Relaxed point defects in Bi10Mo3O24 (C2)

Each is one defect in a periodic cell, named by the atoms that it adds and removes. Nearby atoms may have rearranged, and its site needn't be the most stable one. Unless it was free, the lattice is the bulk crystal's, which may come from another functional.

Ge in place of one Bi atom (Bi19GeMo6O48, charge -1), loosely relaxed in r2SCAN:
74
Lattice="-0.8753 5.6584 8.6854 -0.8753 -5.6584 8.6854 11.8669 2.8292 -0.0284" pbc="T T T"
O 2.325 0.92 0.67
O 9.844 2.208 1.963
O 5.067 1.474 2.579
Bi 0.598 0.026 2.819
O 7.407 0.368 3.069
O 2.135 1.497 3.549
O 2.197 -1.371 3.658
Bi 6.878 2.382 3.836
O 11.419 1.291 4.307
O -0.404 1.212 4.373
Bi 4.137 -0.394 4.745
O 8.78 1.456 4.978
Bi 1.286 -2.815 5.125
O 8.921 4.341 5.136
Bi 1.361 2.839 5.173
O 3.567 -2.358 5.605
O 5.987 1.466 5.576
O 3.695 3.213 5.588
O 6.02 4.241 5.769
O 5.948 -1.299 5.933
Bi 10.424 2.825 5.858
Bi 7.657 -0.028 6.49
Bi 7.661 5.519 6.493
O 0.956 -0.745 6.748
Ge 5.119 2.795 6.747
Bi 4.946 -2.93 7.074
O 3.322 0.609 7.083
O -0.419 -3.739 7.278
O -0.436 1.963 7.29
O 8.502 -2.06 7.919
Mo 2.158 -0.318 8.006
O 8.436 3.558 7.982
O 9.686 1.103 8.119
Mo 2.135 5.525 8.08
O 9.571 6.739 8.173
O 3.176 -1.681 8.598
Mo -0.862 -2.776 8.695
Mo 10.965 5.75 8.668
O 6.898 6.895 8.722
O 3.111 4.257 8.81
O 7.041 1.071 8.867
O 0.423 3.988 9.197
Mo 7.913 -3.059 9.272
O 0.486 -1.766 9.275
Mo 7.929 2.531 9.346
O 1.689 0.755 9.35
O 6.674 -2.016 10.022
O 10.479 -0.893 10.06
O 10.562 4.771 10.079
O 6.71 3.497 10.222
Bi 5.181 5.435 10.249
Bi 5.169 -0.086 10.264
O 9.104 2.194 10.641
Bi 2.434 -2.921 10.806
Bi 2.445 2.738 10.832
O 4.158 1.491 11.435
Bi -0.287 -0.006 11.52
O 4.099 -1.424 11.648
O 4.099 4.209 11.692
O 6.529 0.415 11.777
Bi 8.867 0.011 12.241
O 1.23 1.507 12.218
Bi 8.817 5.661 12.215
O 1.346 -1.384 12.381
Bi 5.984 2.382 12.632
O 10.54 4.02 13.007
O -1.285 -1.557 13.066
Bi 3.266 -0.479 13.413
O 7.91 1.442 13.708
O 8.013 4.356 13.841
O 5.122 1.391 14.373
Bi 9.522 2.849 14.56
O 0.259 -0.646 15.381
O 2.516 0.88 16

Ge in place of one Bi atom (Bi19GeMo6O48, charge +1), loosely relaxed in r2SCAN:
74
Lattice="-0.8753 5.6584 8.6854 -0.8753 -5.6584 8.6854 11.8669 2.8292 -0.0284" pbc="T T T"
Mo 8.806 2.534 0.622
O 2.201 0.871 0.714
O 9.914 2.102 1.943
O 5.018 1.419 2.576
Bi 0.534 0.031 2.777
O 7.361 0.36 3.066
O 2.093 1.541 3.464
O 2.204 -1.454 3.588
Bi 6.783 2.306 3.768
O 11.416 1.251 4.348
O 11.42 4.027 4.363
Bi 4.109 -0.588 4.642
O 8.735 1.42 5.013
Bi 1.27 2.805 5.118
O 8.827 4.263 5.221
O 3.705 3.367 5.566
O 5.926 1.536 5.674
O 5.972 -1.408 5.893
Bi 10.335 2.8 5.878
O 1.874 0.212 6.358
Bi 7.681 -0.106 6.543
Ge 4.949 2.723 6.618
Bi 7.662 5.39 6.779
Bi 4.935 -3.024 7.03
O -0.397 -3.828 7.253
O -0.445 1.987 7.256
O 5.951 3.967 7.33
O 4.056 1.589 7.797
Mo 2.682 0.353 7.896
O 8.478 -2.082 7.975
O 9.585 0.925 8.037
O 8.712 3.601 8.067
Mo 2.041 5.532 8.086
O 9.456 6.635 8.14
O 3.412 -1.19 8.303
Mo 10.933 -0.07 8.645
Mo 10.911 5.706 8.653
O 6.87 6.856 8.737
O 6.957 1.259 8.789
O 3.063 4.284 8.805
O 0.348 -1.829 9.202
O 1.649 0.874 9.202
O 0.321 3.999 9.16
Mo 7.963 2.596 9.353
O 10.423 -1.013 10.068
O 10.584 4.726 10.088
O 6.721 -2.122 10.161
Bi 5.199 5.369 10.165
Bi 5.211 -0.13 10.324
O 6.858 3.637 10.282
O 9.092 2.059 10.621
Bi 2.398 -2.968 10.744
Bi 2.431 2.746 10.784
Bi -0.41 -0.068 11.427
O 4 1.325 11.468
O 4.094 4.121 11.601
O 4.065 -1.433 11.681
O 6.534 0.389 11.836
O 1.233 1.392 12.201
O 1.327 -1.398 12.251
Bi 8.805 -0.051 12.287
Bi 8.804 5.635 12.255
Bi 6.086 2.303 12.804
O -1.296 -1.585 13.007
O -1.307 1.164 13.019
Bi 2.976 -0.201 13.118
O 7.934 1.429 13.75
Bi 0.386 2.747 13.742
O 8.033 4.312 13.887
O 2.753 3.093 14.135
O 5.128 1.204 14.427
Bi 9.572 2.813 14.58
O 0.222 -0.669 15.355
O 2.361 0.973 16.052

Ge in place of one Bi atom (Bi19GeMo6O48, atomic moments summing to 0.7 μB), loosely relaxed in r2SCAN:
74
Lattice="-0.8753 5.6584 8.6854 -0.8753 -5.6584 8.6854 11.8669 2.8292 -0.0284" pbc="T T T"
O 2.392 0.861 0.689
O 9.859 2.194 1.969
O 5.075 1.489 2.603
Bi 0.592 0.021 2.814
O 7.403 0.369 3.073
O 2.115 1.505 3.536
O 2.196 -1.397 3.654
Bi 6.916 2.364 3.806
O 11.414 1.284 4.329
O -0.418 1.207 4.371
Bi 4.117 -0.442 4.735
O 8.768 1.445 4.987
Bi 1.279 -2.823 5.141
O 8.889 4.333 5.14
Bi 1.282 2.822 5.157
O 3.578 -2.394 5.595
O 5.954 1.494 5.592
O 3.618 3.261 5.604
O 5.957 -1.315 5.928
Bi 10.403 2.824 5.859
O 5.97 4.28 5.936
Bi 7.695 -0.094 6.526
Ge 5.072 2.799 6.537
Bi 7.705 5.553 6.536
O 1.041 -0.696 6.727
Bi 4.953 -2.949 7.077
O 3.408 0.698 7.137
O -0.401 -3.746 7.275
O -0.444 1.978 7.28
O 8.481 -2.032 7.931
Mo 2.217 -0.266 8.001
O 8.467 3.59 7.996
O 9.655 1.068 8.108
Mo 2.164 5.481 8.066
O 9.576 6.758 8.173
O 3.207 -1.646 8.593
Mo -0.872 -2.791 8.691
O 3.161 4.192 8.747
Mo 10.971 5.757 8.668
O 6.906 6.909 8.737
O 6.953 1.161 8.776
O 0.442 3.978 9.191
Mo 7.924 -3.054 9.291
O 0.469 -1.779 9.264
Mo 7.912 2.554 9.332
O 1.69 0.757 9.361
O 6.69 -2.027 10.082
O 10.486 -0.926 10.052
O 10.574 4.78 10.083
O 6.698 3.536 10.195
Bi 5.166 5.447 10.249
Bi 5.154 -0.099 10.288
O 9.065 2.162 10.63
Bi 2.429 -2.931 10.804
Bi 2.435 2.724 10.842
Bi -0.29 -0.004 11.5
O 4.127 1.454 11.493
O 4.095 -1.414 11.697
O 4.094 4.2 11.679
O 6.544 0.438 11.758
Bi 8.839 0.007 12.23
Bi 8.837 5.649 12.228
O 1.267 1.462 12.252
O 1.341 -1.379 12.373
Bi 5.997 2.385 12.65
O -1.291 -1.556 13.036
O -1.309 1.194 13.032
Bi 3.165 -0.37 13.35
O 7.921 1.441 13.713
O 8.04 4.34 13.856
O 5.14 1.374 14.373
Bi 9.554 2.84 14.56
O 0.255 -0.66 15.379
O 2.519 0.859 15.971

Ge in place of one Bi atom (Bi19GeMo6O48, charge +1), loosely relaxed in HSE06:
74
Lattice="-0.8753 5.6584 8.6854 -0.8753 -5.6584 8.6854 11.8669 2.8292 -0.0284" pbc="T T T"
O 2.259 0.853 0.714
O 9.902 2.093 1.906
O 5.011 1.419 2.584
Bi 0.531 0.042 2.781
O 7.355 0.367 3.082
O 2.07 1.556 3.446
O 2.21 -1.453 3.595
Bi 6.757 2.293 3.77
O 11.42 1.265 4.34
O 11.421 4.035 4.351
Bi 4.125 -0.622 4.663
O 8.747 1.439 5.015
Bi 1.262 2.824 5.094
O 8.849 4.294 5.243
O 3.629 -2.564 5.467
O 5.913 1.533 5.648
O 3.709 3.38 5.552
O 5.977 -1.414 5.902
Bi 10.344 2.818 5.858
O 1.857 0.187 6.382
Bi 7.686 -0.112 6.546
Ge 4.944 2.715 6.596
Bi 7.66 5.35 6.812
Bi 4.943 -3.037 7.022
O -0.391 -3.835 7.276
O -0.433 1.973 7.281
O 5.962 3.945 7.268
O 4.053 1.597 7.738
Mo 2.69 0.363 7.882
O 8.438 -2.095 7.974
O 9.605 0.904 8.024
O 8.679 3.605 8.081
Mo 2.072 5.524 8.083
O 9.468 6.601 8.116
O 3.425 -1.156 8.302
Mo 10.936 -0.077 8.644
Mo 10.911 5.696 8.652
O 6.875 6.855 8.744
O 6.961 1.29 8.803
O 3.07 4.282 8.796
O 0.34 -1.852 9.212
O 1.679 0.886 9.181
O 0.294 3.988 9.165
Mo 7.911 -3.126 9.306
Mo 7.951 2.608 9.37
O 10.432 -1.024 10.046
O 10.578 4.719 10.071
O 6.719 -2.138 10.157
Bi 5.199 5.366 10.209
O 6.86 3.644 10.29
Bi 5.193 -0.139 10.353
O 9.081 2.06 10.604
Bi 2.39 -2.989 10.741
Bi 2.429 2.741 10.807
Bi -0.418 -0.051 11.443
O 3.985 1.314 11.466
O 4.088 4.12 11.614
O 4.063 -1.436 11.684
O 6.523 0.384 11.844
O 1.32 -1.39 12.248
O 1.219 1.411 12.198
Bi 8.795 -0.025 12.309
Bi 8.798 5.672 12.272
Bi 6.08 2.273 12.82
O -1.289 -1.573 13.005
O -1.308 1.175 13.022
Bi 2.965 -0.24 13.12
O 7.95 1.472 13.714
Bi 0.385 2.767 13.721
O 8.058 4.354 13.913
O 5.132 1.214 14.437
Bi 9.571 2.837 14.573
O 0.241 -0.676 15.381
O 2.38 0.946 16.044

Ge in place of one Bi atom (Bi19GeMo6O48, atomic moments summing to 0.7 μB), loosely relaxed in HSE06:
74
Lattice="-0.8753 5.6584 8.6854 -0.8753 -5.6584 8.6854 11.8669 2.8292 -0.0284" pbc="T T T"
O 2.429 0.847 0.691
O 9.838 2.187 1.941
O 5.077 1.485 2.604
Bi 0.595 0.038 2.83
O 7.401 0.367 3.076
O 2.105 1.526 3.523
O 2.197 -1.389 3.654
Bi 6.909 2.343 3.798
O 11.415 1.304 4.327
O -0.42 1.216 4.37
Bi 4.122 -0.466 4.746
O 8.766 1.453 4.987
Bi 1.277 -2.794 5.119
Bi 1.278 2.848 5.128
O 8.9 4.35 5.151
O 3.579 -2.396 5.596
O 5.952 1.501 5.583
O 3.625 3.261 5.603
Bi 10.407 2.837 5.846
O 5.954 -1.317 5.931
O 5.963 4.276 5.948
Bi 7.696 -0.106 6.527
Ge 5.076 2.79 6.528
Bi 7.704 5.539 6.532
O 1.059 -0.699 6.753
Bi 4.954 -2.962 7.058
O 3.412 0.689 7.151
O -0.398 -3.748 7.294
O -0.438 1.979 7.296
O 8.454 -2.042 7.933
Mo 2.23 -0.262 8.005
O 8.438 3.58 8.001
O 9.669 1.049 8.091
Mo 2.182 5.483 8.072
O 9.596 6.745 8.157
O 3.204 -1.631 8.597
Mo -0.875 -2.794 8.689
O 3.16 4.201 8.747
Mo 10.972 5.755 8.666
O 6.91 6.92 8.731
O 6.953 1.177 8.772
O 0.428 3.961 9.204
Mo 7.907 -3.051 9.284
O 0.448 -1.797 9.278
Mo 7.896 2.556 9.33
O 1.716 0.748 9.359
O 10.481 -0.93 10.028
O 6.687 -2.039 10.072
O 10.566 4.781 10.061
O 6.693 3.526 10.19
Bi 5.151 -0.112 10.311
Bi 5.162 5.435 10.271
O 9.046 2.152 10.603
Bi 2.429 -2.943 10.805
Bi 2.436 2.713 10.847
Bi -0.29 0.014 11.515
O 4.135 1.456 11.484
O 4.095 -1.416 11.701
O 4.089 4.202 11.69
O 6.543 0.433 11.76
O 1.253 1.485 12.24
Bi 8.84 0.034 12.252
Bi 8.841 5.676 12.251
O 1.341 -1.366 12.374
Bi 5.991 2.354 12.647
O -1.292 -1.537 13.036
O -1.311 1.204 13.032
Bi 3.17 -0.402 13.347
O 7.92 1.448 13.714
O 8.05 4.36 13.866
O 5.14 1.372 14.368
Bi 9.553 2.857 14.545
O 0.278 -0.666 15.406
O 2.527 0.842 15.975

Ge in place of one Bi atom (Bi19GeMo6O48, charge -1), loosely relaxed in HSE06:
74
Lattice="-0.8753 5.6584 8.6854 -0.8753 -5.6584 8.6854 11.8669 2.8292 -0.0284" pbc="T T T"
O 2.359 0.907 0.673
O 9.823 2.199 1.933
O 5.07 1.472 2.578
Bi 0.602 0.042 2.839
O 7.406 0.366 3.074
O 2.125 1.517 3.538
O 2.197 -1.366 3.653
Bi 6.869 2.357 3.83
O 11.419 1.311 4.307
O -0.408 1.221 4.37
Bi 4.139 -0.417 4.754
O 8.779 1.464 4.98
Bi 1.283 -2.786 5.097
Bi 1.36 2.863 5.146
O 8.931 4.359 5.147
O 3.567 -2.361 5.605
O 5.986 1.471 5.568
O 3.7 3.216 5.591
Bi 10.43 2.841 5.842
O 6.013 4.242 5.776
O 5.94 -1.3 5.935
Bi 7.653 -0.04 6.482
Bi 7.662 5.508 6.487
Ge 5.123 2.782 6.745
O 0.967 -0.758 6.776
Bi 4.946 -2.942 7.057
O 3.314 0.594 7.089
O -0.412 -3.741 7.297
O -0.428 1.963 7.306
O 8.475 -2.071 7.919
Mo 2.166 -0.32 8.009
O 8.408 3.546 7.988
O 9.701 1.085 8.099
Mo 2.155 5.527 8.09
O 9.594 6.725 8.156
O 3.17 -1.67 8.601
Mo -0.864 -2.777 8.692
Mo 10.968 5.746 8.668
O 6.9 6.908 8.716
O 3.113 4.267 8.816
O 7.041 1.087 8.862
O 0.41 3.97 9.211
Mo 7.896 -3.056 9.264
O 0.466 -1.785 9.29
O 1.714 0.742 9.346
Mo 7.913 2.533 9.347
O 6.673 -2.024 10.014
O 10.472 -0.896 10.034
O 10.557 4.771 10.059
O 6.704 3.486 10.218
Bi 5.164 -0.099 10.285
Bi 5.178 5.424 10.272
O 9.087 2.183 10.614
Bi 2.435 -2.929 10.809
Bi 2.446 2.724 10.838
O 4.166 1.494 11.428
Bi -0.287 0.011 11.536
O 4.099 -1.425 11.651
O 4.095 4.21 11.7
O 6.53 0.414 11.777
O 1.219 1.527 12.206
Bi 8.823 5.685 12.239
Bi 8.871 0.04 12.268
O 1.345 -1.373 12.382
Bi 5.979 2.355 12.629
O 10.541 4.03 13.008
O -1.284 -1.537 13.067
Bi 3.274 -0.502 13.408
O 7.911 1.45 13.709
O 8.023 4.378 13.849
O 5.122 1.391 14.366
Bi 9.519 2.869 14.542
O 0.283 -0.652 15.412
O 2.524 0.866 16.006
